Relaxed surfaces of Ba2TaO5 (Pnma)

Miller indices refer to the conventional cell with roughly a = 7.7 Å, b = 5.9 Å, c = 11.6 Å. A slab's termination, or an adsorbate's site, needn't be the most stable one. Unless it was free, the lattice is the bulk crystal's, which may come from another functional.

A (001) slab (8 Ba, 20 O and 4 Ta atoms, net moment 4 μB), relaxed in r2SCAN:
32
Lattice="5.8631 0 0 0 7.6324 0 0 0 26.4887" pbc="T T F"
Ba 1.474 4.289 6.891
O 4.369 3.784 7.141
O 2.978 6.302 7.833
O 5.815 6.291 7.819
O 1.454 1.91 7.92
Ba 4.391 1.174 8.134
Ta 4.395 5.27 8.462
O 0.028 3.833 9.194
O 2.936 3.814 9.17
Ta 1.458 2.302 9.778
Ba 1.462 6.401 10.148
O 4.392 5.894 10.292
O 0.032 1.229 10.373
O 2.884 1.231 10.384
O 1.452 3.722 11.181
Ba 4.396 3.64 11.621
Ba 4.398 7.456 12.371
O 1.447 7.542 12.811
O 0.035 5.046 13.617
O 2.886 5.054 13.605
O 4.392 2.079 13.7
Ba 1.463 2.587 13.847
Ta 1.458 6.122 14.213
O 0.036 0.022 14.794
O 2.943 7.63 14.827
Ta 4.396 1.455 15.529
Ba 4.392 4.992 15.857
O 1.451 5.728 16.071
O 2.98 2.489 16.158
O 5.817 2.475 16.175
O 4.364 7.601 16.851
Ba 1.478 0.474 17.101

A (001) slab with CO added as an adsorbate (8 Ba, 1 C, 21 O and 4 Ta atoms, net moment 4 μB), relaxed in r2SCAN with the first 10 atoms held:
34
Lattice="5.8631 0 0 0 7.6324 0 0 0 26.4887" pbc="T T F"
Ba 1.474 4.289 6.891
O 4.369 3.784 7.141
O 2.978 6.302 7.833
O 5.815 6.291 7.819
O 1.454 1.91 7.92
Ba 4.391 1.174 8.134
Ta 4.395 5.27 8.462
O 0.028 3.833 9.194
O 2.936 3.814 9.17
Ta 1.458 2.302 9.778
Ba 1.458 6.399 10.15
O 4.406 5.895 10.29
O 0.028 1.238 10.378
O 2.883 1.222 10.372
O 1.467 3.716 11.187
Ba 4.391 3.641 11.622
Ba 4.383 7.451 12.377
O 1.491 7.541 12.806
O 2.878 5.036 13.639
O 0.027 5.081 13.6
O 4.412 2.078 13.692
Ba 1.453 2.592 13.834
Ta 1.462 6.128 14.223
O 2.886 0.027 14.788
O 5.845 0.011 14.82
Ta 4.381 1.463 15.525
Ba 4.415 4.99 15.871
O 2.964 2.5 16.148
O 5.804 2.494 16.143
O 1.431 5.75 16.084
O 4.388 0 16.873
Ba 1.44 0.513 17.104
C 3.693 5.894 18.944
O 3.091 6.591 19.601

A (001) slab with CO added as an adsorbate (8 Ba, 1 C, 21 O and 4 Ta atoms, net moment 2 μB), relaxed in r2SCAN with the first 10 atoms held:
34
Lattice="5.8631 0 0 0 7.6324 0 0 0 26.4887" pbc="T T F"
Ba 1.474 4.289 6.891
O 4.369 3.784 7.141
O 2.978 6.302 7.833
O 5.815 6.291 7.819
O 1.454 1.91 7.92
Ba 4.391 1.174 8.134
Ta 4.395 5.27 8.462
O 0.028 3.833 9.194
O 2.936 3.814 9.17
Ta 1.458 2.302 9.778
Ba 1.476 6.383 10.192
O 4.391 5.869 10.302
O 0.038 1.228 10.386
O 2.904 1.274 10.414
O 1.397 3.717 11.185
Ba 4.392 3.632 11.642
Ba 4.433 7.392 12.32
O 1.622 7.338 12.74
Ba 1.529 2.303 13.693
O 2.718 4.809 13.674
O 4.64 2.081 13.79
O 5.74 5.221 13.756
Ta 1.456 6.099 14.237
O 3.422 7.29 14.875
O 0.354 0.297 15.128
Ta 4.439 1.098 15.404
O 2.933 2.181 15.934
Ba 4.143 4.71 15.887
O 1.622 5.717 16.119
O 5.366 2.247 17.094
Ba 1.624 0.356 17.372
O 4.4 0.319 17.515
C 4.584 1.579 17.945
O 4.056 2.039 18.941

A (001) slab with CO added as an adsorbate (8 Ba, 1 C, 21 O and 4 Ta atoms, net moment 4 μB), relaxed in r2SCAN with the first 10 atoms held:
34
Lattice="5.8631 0 0 0 7.6324 0 0 0 26.4887" pbc="T T F"
Ba 1.474 4.289 6.891
O 4.369 3.784 7.141
O 2.978 6.302 7.833
O 5.815 6.291 7.819
O 1.454 1.91 7.92
Ba 4.391 1.174 8.134
Ta 4.395 5.27 8.462
O 0.028 3.833 9.194
O 2.936 3.814 9.17
Ta 1.458 2.302 9.778
Ba 1.461 6.399 10.146
O 4.391 5.895 10.292
O 0.037 1.225 10.379
O 2.888 1.234 10.377
O 1.453 3.722 11.181
Ba 4.395 3.644 11.62
Ba 4.378 7.463 12.37
O 1.481 7.563 12.815
O 0.026 5.077 13.582
O 2.88 5.053 13.605
O 4.399 2.089 13.71
Ba 1.454 2.589 13.854
Ta 1.461 6.127 14.207
O 2.846 0.042 14.777
O 5.801 7.62 14.848
Ta 4.388 1.455 15.533
Ba 4.397 5.01 15.85
O 1.465 5.704 16.055
O 2.956 2.472 16.187
O 5.794 2.494 16.166
O 4.435 7.6 16.852
Ba 1.423 0.448 17.129
C 2.363 3.167 18.596
O 2.819 4.199 18.675

A (001) slab with CO added as an adsorbate (8 Ba, 1 C, 21 O and 4 Ta atoms, net moment 4 μB), relaxed in r2SCAN with the first 10 atoms held:
34
Lattice="5.8631 0 0 0 7.6324 0 0 0 26.4887" pbc="T T F"
Ba 1.474 4.289 6.891
O 4.369 3.784 7.141
O 2.978 6.302 7.833
O 5.815 6.291 7.819
O 1.454 1.91 7.92
Ba 4.391 1.174 8.134
Ta 4.395 5.27 8.462
O 0.028 3.833 9.194
O 2.936 3.814 9.17
Ta 1.458 2.302 9.778
Ba 1.461 6.401 10.148
O 4.394 5.894 10.291
O 0.036 1.228 10.378
O 2.886 1.232 10.38
O 1.453 3.725 11.179
Ba 4.393 3.641 11.622
Ba 4.387 7.448 12.375
O 1.469 7.544 12.818
O 2.88 5.048 13.621
O 0.035 5.056 13.616
O 4.387 2.074 13.691
Ba 1.452 2.593 13.837
Ta 1.462 6.124 14.226
O 2.883 0.027 14.793
O 5.838 0.001 14.823
Ta 4.376 1.459 15.524
Ba 4.398 4.981 15.875
O 5.793 2.498 16.144
O 1.471 5.745 16.087
O 2.958 2.487 16.155
O 4.405 7.623 16.866
Ba 1.427 0.51 17.108
C 3.725 5.996 18.924
O 3.072 6.669 19.558

A (001) slab with H2O added as an adsorbate (8 Ba, 2 H, 21 O and 4 Ta atoms, net moment 4 μB), relaxed in r2SCAN with the first 10 atoms held:
35
Lattice="5.8631 0 0 0 7.6324 0 0 0 26.4887" pbc="T T F"
Ba 1.474 4.289 6.891
O 4.369 3.784 7.141
O 2.978 6.302 7.833
O 5.815 6.291 7.819
O 1.454 1.91 7.92
Ba 4.391 1.174 8.134
Ta 4.395 5.27 8.462
O 0.028 3.833 9.194
O 2.936 3.814 9.17
Ta 1.458 2.302 9.778
Ba 1.459 6.398 10.148
O 4.41 5.897 10.291
O 0.022 1.239 10.359
O 2.878 1.222 10.387
O 1.449 3.714 11.189
Ba 4.392 3.638 11.613
Ba 4.398 7.455 12.378
O 1.374 7.546 12.803
O 2.903 5.112 13.53
O 0.044 5.042 13.636
O 4.44 2.089 13.704
Ba 1.452 2.591 13.858
Ta 1.467 6.135 14.174
O 2.932 0.038 14.838
O 0.026 7.626 14.852
Ta 4.389 1.482 15.533
Ba 4.38 5.02 15.909
O 1.557 5.657 16.035
O 2.995 2.551 16.148
O 5.836 2.448 16.203
O 4.245 7.62 16.836
Ba 1.496 0.475 17.149
H 1.004 5.355 17.387
O 0.502 5.437 18.283
H 0.756 4.668 18.797

A (001) slab with H2O added as an adsorbate (8 Ba, 2 H, 21 O and 4 Ta atoms, net moment 4 μB), relaxed in r2SCAN with the first 10 atoms held:
35
Lattice="5.8631 0 0 0 7.6324 0 0 0 26.4887" pbc="T T F"
Ba 1.474 4.289 6.891
O 4.369 3.784 7.141
O 2.978 6.302 7.833
O 5.815 6.291 7.819
O 1.454 1.91 7.92
Ba 4.391 1.174 8.134
Ta 4.395 5.27 8.462
O 0.028 3.833 9.194
O 2.936 3.814 9.17
Ta 1.458 2.302 9.778
Ba 1.463 6.394 10.141
O 4.385 5.872 10.298
O 0.033 1.238 10.392
O 2.899 1.242 10.36
O 1.484 3.706 11.198
Ba 4.38 3.622 11.633
Ba 4.393 7.45 12.35
O 1.639 7.412 12.68
O 5.83 5.167 13.506
O 4.507 2.002 13.746
Ba 1.426 2.54 13.849
O 2.768 4.913 13.833
Ta 1.417 6.188 14.117
O 0.094 0.047 14.918
O 3.013 7.545 14.921
Ta 4.376 1.419 15.599
Ba 4.389 5.087 15.932
O 2.911 2.494 16.086
O 1.066 5.906 16.078
O 5.756 2.461 16.297
O 4.113 0.037 16.996
Ba 1.477 0.554 17.253
H 2.452 3.579 17.32
H 1.703 4.902 17.357
O 2.346 4.383 17.885

A (001) slab (8 Ba, 20 O and 4 Ta atoms, net moment 4 μB), relaxed in r2SCAN with the first 10 atoms held:
32
Lattice="5.8631 0 0 0 7.6324 0 0 0 26.4887" pbc="T T F"
Ba 1.474 4.289 6.891
O 4.369 3.784 7.141
O 2.978 6.302 7.833
O 5.815 6.291 7.819
O 1.454 1.91 7.92
Ba 4.391 1.174 8.134
Ta 4.395 5.27 8.462
O 0.028 3.833 9.194
O 2.936 3.814 9.17
Ta 1.458 2.302 9.778
Ba 1.465 6.392 10.141
O 4.385 5.873 10.298
O 0.033 1.236 10.389
O 2.902 1.246 10.361
O 1.476 3.706 11.199
Ba 4.381 3.619 11.631
Ba 4.395 7.456 12.348
O 1.639 7.41 12.672
O 5.821 5.164 13.518
O 4.517 2.001 13.756
O 2.768 4.912 13.812
Ba 1.432 2.547 13.868
Ta 1.415 6.193 14.11
O 3.042 7.523 14.931
O 0.13 0.021 14.956
Ta 4.376 1.412 15.6
Ba 4.387 5.046 15.864
O 2.944 2.508 16.084
O 1.094 5.873 16.079
O 5.76 2.451 16.313
O 4.1 0.016 17.018
Ba 1.483 0.562 17.201
